Relaxed surfaces of La7O6C36 (P-31m)

Miller indices refer to the conventional cell with roughly a = 7.4 Å, c = 12.5 Å. A slab's termination, or an adsorbate's site, needn't be the most stable one. Unless it was free, the lattice is the bulk crystal's, which may come from another functional.

A (0001) slab (72 C, 14 La and 12 O atoms), relaxed in r2SCAN+rVV10:
98
Lattice="7.4076 0 0 0 12.8304 0 0 0 28.1278" pbc="T T F"
La 0 0 8.053
C 3.703 3.572 10.042
C 1.235 4.993 10.035
C 3.703 4.99 10.039
C 6.171 4.994 10.039
C 2.467 5.705 10.033
C 4.94 5.705 10.037
C 7.406 5.707 10.025
C 2.467 7.125 10.033
C 4.94 7.125 10.037
C 7.406 7.124 10.025
C 1.235 7.837 10.035
C 3.703 7.84 10.039
C 6.171 7.836 10.039
C 3.703 9.258 10.042
C 3.703 0.716 10.086
C 2.477 1.432 10.063
C 4.93 1.433 10.067
C 2.471 2.859 10.054
C 4.935 2.858 10.067
C 7.407 2.867 10.065
C 1.236 3.574 10.054
C 6.172 3.574 10.066
C 1.236 9.257 10.054
C 6.172 9.257 10.066
C 2.471 9.971 10.054
C 4.935 9.973 10.067
C 7.407 9.963 10.065
C 2.477 11.398 10.063
C 4.93 11.397 10.067
C 3.703 12.114 10.086
C 1.242 0.72 10.17
C 6.164 0.717 10.17
C 0.001 1.44 10.162
C 0.001 11.39 10.162
C 1.242 12.111 10.17
C 6.164 12.114 10.17
La 2.463 0 12.619
La 6.175 2.128 12.619
La 2.473 4.265 12.631
La 6.191 6.415 12.641
La 2.473 8.566 12.631
La 6.175 10.702 12.619
O 1.259 6.415 13.148
O 4.922 0 13.179
O 1.233 2.161 13.169
O 4.923 4.327 13.165
O 4.923 8.503 13.165
O 1.233 10.67 13.169
O 6.19 6.415 14.949
O 2.445 0 14.98
O 6.188 2.088 14.963
O 2.471 4.254 14.959
O 2.471 8.576 14.959
O 6.188 10.742 14.963
La 4.92 0 15.487
La 1.23 2.15 15.496
La 4.937 4.287 15.509
La 1.241 6.415 15.508
La 4.937 8.544 15.509
La 1.23 10.68 15.496
C 3.702 4.975 17.965
C 0.001 5.699 18.041
C 2.462 5.696 17.958
C 4.948 5.699 17.958
C 0.001 7.131 18.041
C 2.462 7.135 17.958
C 4.948 7.132 17.958
C 3.702 7.855 17.965
C 1.237 0.71 18.095
C 3.705 0.709 18.102
C 6.172 0.71 18.091
C 0.001 1.425 18.088
C 2.468 1.422 18.093
C 4.94 1.421 18.089
C 0.001 2.843 18.085
C 2.468 2.841 18.074
C 4.939 2.842 18.062
C 3.705 3.548 18.063
C 1.233 3.556 18.074
C 6.176 3.557 18.061
C 1.227 4.983 18.065
C 6.182 4.982 18.061
C 1.227 7.848 18.065
C 6.182 7.849 18.061
C 1.233 9.274 18.074
C 3.705 9.283 18.063
C 6.176 9.273 18.061
C 0.001 9.987 18.085
C 2.468 9.989 18.074
C 4.939 9.989 18.062
C 0.001 11.405 18.088
C 2.468 11.409 18.093
C 4.94 11.409 18.089
C 1.237 12.12 18.095
C 3.705 12.122 18.102
C 6.172 12.121 18.091
La 3.704 6.415 20.075

A (10-12) slab (108 C, 21 La and 18 O atoms), relaxed in r2SCAN+rVV10:
147
Lattice="7.4076 0 0 0 17.9043 0 0 0 29.582" pbc="T T F"
C 7.378 14.787 8.19
C 2.445 14.822 8.261
C 4.883 14.857 8.293
La 2.925 17.271 8.283
C 1.199 14.161 8.518
C 6.131 14.154 8.509
O 5.02 0.354 8.552
C 3.672 14.157 8.552
C 1.202 12.945 9.313
C 3.674 12.922 9.304
C 6.133 12.948 9.32
La 0.021 9.01 9.414
La 6.323 16.584 9.503
C 2.437 12.379 9.757
C 4.905 12.39 9.78
C 7.372 12.408 9.776
C 1.263 7.078 9.975
C 6.195 7.069 9.963
C 3.729 7.159 9.966
O 2.891 1.088 10.082
La 4.909 1.98 10.122
O 1.338 16.745 10.141
C 0.026 6.435 10.305
C 2.51 6.493 10.311
C 4.948 6.482 10.288
C 4.903 11.339 10.744
C 2.443 11.351 10.75
C 7.375 11.378 10.773
C 2.497 5.238 11.042
C 4.959 5.22 11.015
La 2.553 14.931 11.032
C 0.028 5.206 11.056
C 3.671 10.82 11.237
C 6.133 10.83 11.245
O 6.227 0.345 11.293
C 1.208 10.847 11.261
C 3.726 4.631 11.416
C 6.198 4.634 11.44
C 1.264 4.646 11.451
O 4.991 15.377 11.477
La 1.321 0.556 11.667
C 3.726 3.45 12.245
C 1.21 9.768 12.204
C 3.672 9.776 12.206
C 6.138 9.764 12.202
C 1.256 3.528 12.344
C 6.203 3.526 12.347
La 6.213 13.562 12.324
C 7.377 9.24 12.692
C 2.442 9.256 12.699
C 4.903 9.253 12.699
C 2.486 2.94 12.752
C 4.97 2.941 12.762
C 0.027 3.013 12.838
O 1.176 13.86 12.81
O 2.56 16.568 12.817
La 4.971 17.091 13.08
C 2.441 8.239 13.692
C 4.91 8.231 13.684
C 7.379 8.215 13.673
La 2.5 12.01 13.717
C 2.488 1.934 13.796
C 4.975 1.934 13.796
C 0.029 2.009 13.873
O 4.881 12.476 14.079
O 6.263 15.149 14.142
C 1.203 7.724 14.191
C 3.674 7.732 14.195
C 6.145 7.722 14.185
C 3.731 1.424 14.31
C 1.254 1.513 14.383
C 6.207 1.508 14.378
La 1.231 15.577 14.544
La 3.704 4.113 14.791
La 6.177 10.552 15.038
C 1.201 6.717 15.204
C 6.154 6.712 15.199
C 3.677 6.801 15.272
C 1.262 0.504 15.397
C 3.733 0.494 15.387
C 6.205 0.502 15.391
O 1.145 10.981 15.44
O 2.527 13.654 15.503
C 7.379 6.217 15.709
C 2.432 6.292 15.786
C 4.919 6.292 15.786
C 0.028 0.01 15.909
La 4.908 14.12 15.865
C 2.498 17.898 15.898
C 4.967 17.891 15.89
La 2.436 9.039 16.502
C 7.381 5.212 16.744
C 2.438 5.284 16.82
C 4.921 5.286 16.83
O 4.847 9.562 16.765
O 6.232 12.27 16.772
C 0.03 16.89 16.89
C 2.505 16.876 16.883
C 4.966 16.874 16.883
C 1.205 4.699 17.235
C 6.151 4.697 17.238
C 3.682 4.775 17.338
La 1.195 12.568 17.258
C 1.27 16.366 17.38
C 3.736 16.354 17.376
C 6.198 16.362 17.378
La 6.086 7.669 17.916
C 1.21 3.592 18.142
C 6.144 3.58 18.131
O 2.416 10.753 18.105
C 3.682 3.594 18.166
O 1.181 7.88 18.289
C 1.274 15.299 18.337
C 3.736 15.31 18.345
C 6.199 15.283 18.321
C 4.911 2.988 18.54
C 7.38 3.019 18.526
C 2.449 3.006 18.567
La 4.854 11.199 18.55
C 0.033 14.752 18.809
C 2.505 14.791 18.838
C 4.965 14.779 18.832
C 2.459 1.744 19.294
C 4.897 1.733 19.271
C 7.381 1.79 19.277
O 6.069 9.385 19.441
La 2.499 6.245 19.46
O 4.517 7.137 19.5
C 3.678 1.066 19.616
C 6.144 1.147 19.607
C 1.212 1.157 19.62
C 0.036 13.722 19.806
C 2.503 13.74 19.802
C 4.971 13.751 19.825
La 1.085 9.546 20.079
La 7.387 17.12 20.168
C 1.275 13.181 20.262
C 3.733 13.208 20.278
C 6.206 13.185 20.269
O 2.387 7.872 21.03
C 3.735 11.972 21.031
C 1.276 11.976 21.073
C 6.209 11.969 21.064
La 4.482 8.859 21.299
C 2.525 11.273 21.289
C 4.963 11.308 21.321
C 0.03 11.343 21.392

A (0001) slab (36 C, 7 La and 6 O atoms), relaxed in r2SCAN+rVV10 with the first 9 atoms held:
49
Lattice="7.4076 0 0 -3.7038 6.4152 0 0 0 25.8963" pbc="T T F"
La 2.433 0 12.63
La -1.216 2.107 12.63
La 2.488 4.309 12.63
O 4.874 0 13.162
O 1.267 2.194 13.162
O -2.437 4.221 13.162
O 2.533 0 14.966
O -1.267 2.194 14.966
O 2.437 4.221 14.966
La 0 0 7.999
C 1.242 0.719 10.134
C 3.702 0.716 10.072
C 6.164 0.716 10.134
C 0.002 1.436 10.134
C 2.478 1.43 10.056
C 4.93 1.431 10.056
C 4.936 2.848 10.072
C 0 2.861 10.056
C 2.473 2.851 10.072
C -1.231 3.564 10.072
C 1.233 3.567 10.072
C 3.704 3.554 10.056
C -1.226 4.985 10.056
C 1.226 4.985 10.056
C 3.706 4.98 10.134
C -2.462 5.696 10.134
C -0.002 5.699 10.072
C 2.46 5.699 10.134
La 4.985 0 15.476
La 1.211 2.098 15.476
La -2.493 4.318 15.476
C 1.235 0.713 18.076
C 3.705 0.712 18.064
C 6.173 0.713 18.076
C 0 1.426 18.076
C 2.469 1.425 18.067
C 4.939 1.425 18.067
C 0 2.851 18.067
C 2.468 2.851 18.064
C 4.939 2.852 18.064
C -1.236 3.564 18.064
C 1.235 3.563 18.064
C 3.704 3.564 18.067
C -1.235 4.99 18.067
C 1.235 4.99 18.067
C 3.704 4.989 18.076
C -2.469 5.702 18.076
C 0.001 5.703 18.064
C 2.469 5.702 18.076

A (10-13) slab (108 C, 21 La and 18 O atoms), relaxed in r2SCAN+rVV10 with the first 66 atoms held:
147
Lattice="7.4076 0 0 3.7038 22.9421 0 0 0 28.5649" pbc="T T F"
La 4.975 4.179 11.993
C 3.704 8.567 12.22
C 6.174 8.571 12.209
C 8.639 8.568 12.211
O 8.674 22.309 12.332
La 3.704 12.179 12.536
C 4.937 16.389 12.473
C 7.408 16.377 12.472
C 9.88 16.387 12.475
C 2.47 7.968 12.6
C 4.936 7.971 12.598
C 7.408 7.98 12.601
O 6.141 2.049 12.741
C 3.704 15.791 12.853
C 6.176 15.79 12.862
C 8.641 15.787 12.864
La 1.216 2.412 13.14
La 9.84 20.179 13.08
C 7.406 6.748 13.313
C 2.475 6.782 13.379
C 4.932 6.782 13.379
O 4.874 20.468 13.526
C 6.179 14.592 13.63
C 8.636 14.592 13.631
C 1.244 6.144 13.705
C 6.165 6.146 13.703
C 3.705 14.638 13.688
O 2.437 0.348 13.845
C 3.705 6.179 13.761
C 7.406 13.997 14.025
C 2.459 14.035 14.08
C 4.947 14.037 14.079
La 6.191 18.412 14.227
La 4.92 0.565 14.338
C 1.244 4.941 14.485
C 6.165 4.939 14.486
C 3.705 4.979 14.54
O 8.674 18.628 14.72
C 7.406 12.798 14.804
C 7.406 4.338 14.877
C 2.475 4.384 14.934
C 4.932 4.384 14.934
C 2.459 12.832 14.86
C 4.947 12.83 14.861
O 9.941 21.45 15.039
C 6.179 12.195 15.186
C 8.636 12.195 15.186
C 3.705 12.229 15.252
La 9.895 16.565 15.425
La 4.975 21.739 15.485
C 2.47 3.189 15.701
C 4.936 3.187 15.702
C 7.408 3.185 15.712
O 4.97 16.927 15.824
La 7.408 6.797 16.028
C 3.704 10.996 15.964
C 6.176 11.006 15.967
C 8.641 11.008 15.965
C 1.232 2.589 16.09
C 3.704 2.599 16.093
C 6.174 2.587 16.092
O 6.141 19.61 16.233
C 7.408 10.41 16.345
C 2.472 10.408 16.354
C 4.937 10.406 16.356
La 6.136 14.797 16.572
C 3.701 0.853 8.103
C 6.181 0.88 8.137
C 1.215 0.879 8.165
C 2.46 0.164 8.309
C 4.932 0.18 8.306
C 7.408 0.161 8.313
La 6.533 3.384 8.493
C 3.703 21.767 8.883
C 6.168 21.784 8.912
C 8.637 21.789 8.898
O 1.209 4.277 8.986
La 7.43 17.477 9.337
C 4.933 21.157 9.269
C 7.405 21.175 9.258
C 9.875 21.159 9.254
La 2.575 2.488 9.592
C 4.926 19.968 10.062
C 7.406 19.986 10.071
C 9.883 19.977 10.066
O 5.007 2.735 10.159
C 3.7 19.393 10.495
C 6.163 19.405 10.513
C 8.646 19.418 10.526
O 6.513 5.003 10.572
La 6.222 0.694 10.81
La 1.149 5.693 10.785
O 1.257 0.985 11.319
C 2.473 10.511 11.306
C 4.932 10.509 11.304
C 3.701 18.189 11.293
C 6.161 18.245 11.369
C 8.65 18.252 11.385
C 3.704 9.792 11.488
C 7.407 10.621 11.495
O 2.461 3.886 11.649
C 6.178 9.898 11.616
C 8.636 9.902 11.614
C 4.929 17.58 11.681
C 9.883 17.58 11.68
C 7.408 17.653 11.805
La 6.193 21.923 11.924
La 8.624 19.967 16.618
C 1.236 1.405 16.888
C 3.705 1.403 16.891
C 6.174 1.403 16.889
C 2.475 9.07 16.938
C 4.935 9.074 16.936
O 8.64 15.09 16.926
C 3.705 8.352 17.036
C 7.408 9.183 17.07
C 6.18 8.463 17.247
C 8.639 8.461 17.244
O 9.848 18.004 17.242
C 2.47 0.818 17.293
C 4.939 0.82 17.296
C 7.41 0.809 17.289
La 4.897 18.27 17.746
La 2.549 13.285 17.783
O 4.587 13.982 17.988
C 3.707 22.573 18.089
C 6.174 22.581 18.106
C 8.644 22.582 18.109
O 6.094 16.24 18.415
C 4.943 21.985 18.5
C 7.41 21.994 18.512
C 9.876 21.989 18.499
La 8.532 16.492 18.973
C 4.943 20.79 19.295
C 7.41 20.791 19.29
C 9.878 20.792 19.282
O 2.498 14.715 19.585
C 8.649 20.174 19.637
C 3.702 20.175 19.651
C 6.173 20.171 19.653
La 4.569 15.605 20.082
C 3.702 18.843 20.224
C 6.175 18.831 20.235
C 8.651 18.843 20.222
C 4.929 18.128 20.406
C 9.894 18.125 20.369
C 7.407 18.156 20.418

A (21-30) slab (180 C, 35 La and 30 O atoms), relaxed in r2SCAN+rVV10 with the first 98 atoms held:
245
Lattice="12.4878 0 0 0 19.5988 0 0 0 27.7996" pbc="T T F"
C 2.231 1.871 11.609
C 10.256 1.871 11.609
C 2.305 8.41 11.603
C 10.183 8.41 11.601
C 2.231 14.935 11.597
C 10.256 14.935 11.597
La 4.81 0.46 11.837
O 5.342 13.52 11.81
O 7.146 0.479 11.936
La 0 7 11.873
La 7.677 13.539 11.909
C 2.305 5.59 12.146
C 10.183 5.589 12.143
C 2.231 12.128 12.137
C 10.256 12.128 12.137
C 2.231 18.663 12.149
C 10.256 18.663 12.149
C 2.231 4.193 12.413
C 10.256 4.193 12.413
C 2.239 10.735 12.41
C 10.249 10.732 12.409
C 2.239 17.266 12.415
C 10.249 17.268 12.413
O 7.146 15.914 12.64
La 7.677 9.298 12.669
O 5.342 9.393 12.702
La 4.81 15.838 12.705
C 2.239 1.402 12.949
C 2.305 14.468 12.94
C 10.183 14.47 12.941
C 10.249 1.402 12.952
C 2.305 7.941 12.958
C 10.183 7.939 12.96
C 10.249 -0.002 13.222
C 2.305 6.528 13.23
C 10.183 6.531 13.231
C 2.305 13.06 13.211
C 10.183 13.058 13.213
C 2.239 19.596 13.219
O 5.342 5.085 13.532
La 7.677 5.161 13.466
O 7.146 11.606 13.469
La 4.81 11.701 13.502
C 2.239 3.73 13.758
C 10.249 3.733 13.756
C 2.239 10.267 13.762
C 10.249 10.264 13.761
C 2.231 16.806 13.758
C 10.256 16.806 13.758
C 2.231 2.335 14.022
C 10.256 2.336 14.022
C 2.231 8.871 14.034
C 10.256 8.871 14.034
C 2.305 15.41 14.028
C 10.183 15.409 14.025
O 5.342 0.921 14.235
La 7.677 0.94 14.334
La 4.81 7.459 14.262
La 0 13.999 14.298
O 7.146 7.478 14.361
C 2.231 6.064 14.574
C 10.256 6.064 14.574
C 2.305 12.589 14.571
C 10.183 12.589 14.568
C 2.231 19.128 14.562
C 10.256 19.127 14.562
C 2.239 4.667 14.84
C 10.249 4.669 14.837
C 2.231 11.192 14.838
C 10.256 11.192 14.838
C 2.239 17.735 14.835
C 10.249 17.731 14.834
La 4.81 3.239 15.13
O 7.146 3.315 15.064
La 7.677 16.298 15.094
O 5.342 16.393 15.127
C 2.305 1.869 15.365
C 10.183 1.871 15.366
C 2.239 8.401 15.374
C 10.249 8.402 15.377
C 2.305 14.94 15.383
C 10.183 14.938 15.384
C 2.305 0.461 15.636
C 10.183 0.459 15.638
C 2.239 6.997 15.644
C 10.249 6.998 15.647
C 2.305 13.528 15.655
C 10.183 13.53 15.655
La 7.677 12.16 15.89
O 7.146 18.605 15.893
La 4.81 18.7 15.926
O 5.342 12.084 15.956
C 2.231 4.207 16.183
C 10.256 4.207 16.182
C 2.239 10.73 16.183
C 10.249 10.732 16.181
C 2.239 17.266 16.187
C 10.249 17.263 16.185
La 0.061 2.103 7.422
La 7.717 15.108 8.018
C 1.965 0.416 8.141
O 5.403 14.976 8.125
C 10.848 0.383 8.205
C 9.626 6.944 8.236
C 2.273 13.465 8.227
C 9.746 13.463 8.198
C 2.196 6.911 8.265
C 2.09 5.69 8.438
C 9.982 12.183 8.434
C 2.46 18.767 8.375
C 9.866 5.696 8.471
C 2.213 12.248 8.473
C 10.563 18.753 8.482
La 4.612 17.096 8.593
La 7.83 10.835 8.741
C 2.335 9.389 8.839
C 1.826 2.773 8.935
C 10.508 2.784 8.868
C 9.932 9.383 8.892
C 2.436 15.913 8.882
C 10 15.857 8.899
O 6.986 17.102 9.03
C 2.267 8.036 9.113
C 10.053 8.017 9.121
C 2.27 14.558 9.147
C 1.957 1.39 9.211
C 10.51 1.42 9.188
O 5.539 10.937 9.152
C 10.119 14.49 9.177
La 4.864 13.117 9.446
C 2.112 5.083 9.714
C 10.22 5.101 9.689
C 2.193 11.634 9.738
C 10.303 11.663 9.721
O 7.235 13.279 9.666
C 2.314 18.227 9.713
C 10.34 18.166 9.725
La 7.684 6.675 9.889
C 2.043 3.686 9.971
C 10.37 3.699 9.951
C 2.221 10.242 9.966
C 10.269 10.259 9.967
C 2.298 16.799 9.979
C 10.207 16.764 9.969
O 5.425 6.695 10.235
La 4.82 9.016 10.269
O 7.222 9.019 10.401
C 10.334 0.915 10.537
La 7.714 2.406 10.483
C 2.288 7.468 10.496
C 10.237 7.484 10.486
C 2.189 14.009 10.507
C 10.295 13.998 10.523
C 2.159 0.926 10.552
O 5.462 2.388 10.686
C 2.267 6.059 10.766
C 10.184 6.06 10.782
C 2.184 12.609 10.783
C 10.308 12.601 10.798
C 2.195 19.135 10.802
C 10.324 19.124 10.802
La 4.797 4.646 11.134
La 7.618 17.725 11.065
O 7.202 4.542 11.192
C 2.194 3.257 11.342
C 10.312 3.26 11.319
C 2.21 9.801 11.331
C 10.297 9.802 11.333
C 2.232 16.335 11.326
C 10.244 16.325 11.324
O 5.265 17.747 11.321
O 7.131 14.366 16.131
C 2.224 2.809 16.434
C 10.25 2.811 16.448
C 2.188 9.334 16.455
C 10.346 9.332 16.456
C 2.251 15.882 16.46
C 10.22 15.869 16.458
O 5.277 7.915 16.624
La 7.709 7.906 16.691
La 4.89 14.529 16.72
C 2.178 0.002 16.978
C 10.298 0 16.993
C 2.19 6.528 16.989
C 10.451 6.533 16.978
O 7.052 10.115 17.042
C 2.286 13.069 17.014
C 10.195 13.065 17.017
C 10.328 18.197 17.25
C 2.174 5.135 17.277
C 10.466 5.128 17.253
La 4.803 10.164 17.269
C 10.29 11.649 17.274
C 2.268 11.665 17.279
C 2.193 18.216 17.254
O 5.247 3.658 17.403
La 7.697 3.675 17.518
C 2.19 2.355 17.793
C 10.443 2.367 17.798
O 7.078 5.897 17.771
C 2.152 8.878 17.806
C 10.667 8.881 17.794
C 10.044 15.44 17.824
C 2.359 15.459 17.829
La 4.786 5.969 18.029
C 10.785 7.445 18.002
C 2.128 0.932 18.068
C 10.445 0.944 18.053
C 2.208 7.455 18.076
C 10.043 14.021 18.079
C 2.356 14.059 18.073
O 5.293 19.062 18.193
La 7.717 19.151 18.392
O 6.996 1.747 18.632
C 10.838 4.642 18.564
C 2.344 4.65 18.617
C 2.244 11.12 18.649
C 10.543 11.107 18.624
C 10.239 17.725 18.62
C 2.404 17.76 18.605
O 5.767 15.382 18.651
C 2.352 3.257 18.888
C 10.748 3.251 18.854
C 2.12 9.759 18.92
C 10.915 9.766 18.878
C 2.596 16.382 18.871
C 9.903 16.366 18.878
La 4.612 1.79 18.965
C 11.41 6.912 19.165
C 10.792 0.402 19.344
C 2.435 13.42 19.317
C 2.335 0.48 19.436
C 2.515 6.956 19.394
C 9.987 13.411 19.387
C 11.468 5.577 19.46
C 10.359 12.205 19.477
C 2.728 5.626 19.614
C 2.364 12.206 19.552
C 10.459 18.747 19.562
La 7.852 15.378 19.676
C 2.661 18.752 19.651
La 4.755 17.281 19.797
La 0.328 2.262 19.915
O 7.114 17.485 19.966
La 0.52 8.335 20.268

A (2-1-12) slab (144 C, 28 La and 24 O atoms), relaxed in r2SCAN+rVV10 with the first 85 atoms held:
196
Lattice="12.8304 0 0 0 14.5196 0 0 0 30.263" pbc="T T F"
O 0 2.108 12.493
O 4.221 2.059 12.575
O 8.609 2.059 12.575
C 5.696 7.503 12.886
C 7.134 7.503 12.886
C 1.429 7.558 12.937
C 2.849 7.554 12.928
C 9.982 7.554 12.928
C 11.401 7.558 12.937
C 1.436 12.722 13.123
C 2.858 12.659 13.085
C 5.7 12.667 13.087
C 7.13 12.667 13.087
C 9.972 12.659 13.085
C 11.394 12.722 13.123
La 6.415 1.007 13.307
La 2.107 0.979 13.354
La 10.724 0.979 13.354
La 4.309 4.093 13.723
La 8.522 4.093 13.723
La 0 4.065 13.771
C 0.715 6.924 13.991
C 3.557 6.932 13.993
C 4.979 6.869 13.955
C 7.851 6.869 13.955
C 9.273 6.932 13.993
C 12.115 6.924 13.991
C 3.567 12.037 14.149
C 4.986 12.033 14.141
C 7.844 12.033 14.141
C 9.264 12.037 14.149
C 0.719 12.088 14.191
C 12.111 12.088 14.191
O 2.194 3.013 14.502
O 10.637 3.013 14.502
O 6.415 2.964 14.585
C 5.698 6.233 15.026
C 7.132 6.233 15.026
C 1.429 6.305 15.05
C 2.851 6.297 15.049
C 9.979 6.297 15.049
C 11.401 6.305 15.05
La 6.415 8.851 15.132
C 1.429 11.397 15.213
C 2.851 11.405 15.214
C 9.979 11.405 15.214
C 11.401 11.397 15.213
C 5.698 11.468 15.237
C 7.132 11.468 15.237
O 6.415 0.218 15.678
O 2.194 0.169 15.761
O 10.637 0.169 15.761
C 0.719 5.613 16.072
C 12.111 5.613 16.072
C 3.567 5.665 16.114
C 4.986 5.669 16.122
C 7.844 5.669 16.122
C 9.264 5.665 16.114
C 0.715 10.777 16.272
C 3.557 10.77 16.27
C 4.979 10.832 16.309
C 7.851 10.832 16.309
C 9.273 10.77 16.27
C 12.115 10.777 16.272
La 0 13.637 16.492
La 4.309 13.608 16.54
La 8.522 13.608 16.54
La 2.107 2.203 16.909
La 10.724 2.203 16.909
La 6.415 2.175 16.956
C 1.436 4.979 17.14
C 11.394 4.979 17.14
C 2.858 5.042 17.179
C 5.7 5.035 17.176
C 7.13 5.035 17.176
C 9.972 5.042 17.179
C 1.429 10.143 17.327
C 2.849 10.147 17.335
C 9.982 10.147 17.335
C 11.401 10.143 17.327
C 5.696 10.199 17.377
C 7.134 10.199 17.377
O 4.221 1.123 17.688
O 8.609 1.123 17.688
O 0 1.074 17.77
C 0.62 1.218 7.894
C 12.211 1.218 7.894
La 6.415 13.179 8.511
C 1.543 0.647 8.818
C 11.287 0.647 8.818
C 2.919 0.822 8.921
C 9.912 0.822 8.921
C 5.726 11.073 9.524
C 7.104 11.073 9.524
O 6.415 3.78 9.764
C 0.717 14.427 9.804
C 12.113 14.427 9.804
C 3.582 0.07 9.933
C 9.249 0.07 9.933
O 2.084 3.83 9.888
O 10.746 3.83 9.888
C 4.998 0.213 10.009
C 7.832 0.213 10.009
C 3.497 9.956 10.05
C 9.334 9.956 10.05
La 4.293 2.738 10.073
La 8.537 2.738 10.073
C 4.921 10.032 10.142
C 7.909 10.032 10.142
La 0 10.722 10.128
La 0 2.845 10.19
La 2.136 5.848 10.785
La 6.415 5.754 10.83
La 10.695 5.848 10.785
C 1.405 8.873 10.822
C 11.425 8.873 10.822
C 2.843 9.005 10.885
C 9.988 9.005 10.885
C 1.43 13.826 10.901
C 11.4 13.826 10.901
C 2.85 13.869 10.94
C 9.981 13.869 10.94
C 5.687 9.091 10.955
C 7.144 9.091 10.955
C 5.686 14.011 11.016
C 7.145 14.011 11.016
O 4.263 4.945 11.413
O 8.568 4.945 11.413
O 0 4.946 11.511
C 0.731 8.19 11.857
C 3.562 8.246 11.886
C 9.268 8.246 11.886
C 12.1 8.19 11.857
C 4.988 8.268 11.893
C 7.842 8.268 11.893
C 0.712 13.238 11.997
C 12.118 13.238 11.997
C 3.566 13.267 12.015
C 4.989 13.282 12.031
C 7.841 13.282 12.031
C 9.265 13.267 12.015
C 0.71 4.447 18.246
C 12.121 4.447 18.246
C 4.993 4.444 18.263
C 7.837 4.444 18.263
C 3.565 4.459 18.262
C 9.266 4.459 18.262
C 0.718 9.58 18.414
C 12.112 9.58 18.414
C 3.556 9.588 18.459
C 4.981 9.607 18.474
C 7.849 9.607 18.474
C 9.275 9.588 18.459
O 0 12.816 18.73
O 4.403 12.828 18.794
O 8.428 12.828 18.794
C 5.678 3.684 19.269
C 7.152 3.684 19.269
C 2.842 3.848 19.313
C 9.988 3.848 19.313
C 1.416 3.882 19.346
C 11.414 3.882 19.346
La 2.144 11.918 19.489
La 10.686 11.918 19.489
C 1.371 9.226 19.621
C 11.459 9.226 19.621
C 2.816 9.267 19.659
C 5.686 9.287 19.68
C 7.145 9.287 19.68
C 10.014 9.267 19.659
La 6.415 11.956 19.716
La 0 0.355 20.084
C 4.969 2.859 20.143
C 7.862 2.859 20.143
La 4.328 0.428 20.285
La 8.503 0.428 20.285
C 3.559 3.053 20.258
C 9.272 3.053 20.258
C 0.715 3.283 20.442
C 12.115 3.283 20.442
O 2.099 13.941 20.366
O 10.732 13.941 20.366
O 6.415 13.908 20.734
C 3.443 9.332 20.932
C 9.387 9.332 20.932
C 4.848 9.35 20.914
C 7.982 9.35 20.914
C 2.895 2.318 21.282
C 9.936 2.318 21.282
C 1.538 2.55 21.436
C 11.293 2.55 21.436
La 0 8.668 21.499
C 5.796 9.521 21.962
C 7.034 9.521 21.962
C 0.619 2.012 22.385
C 12.211 2.012 22.385
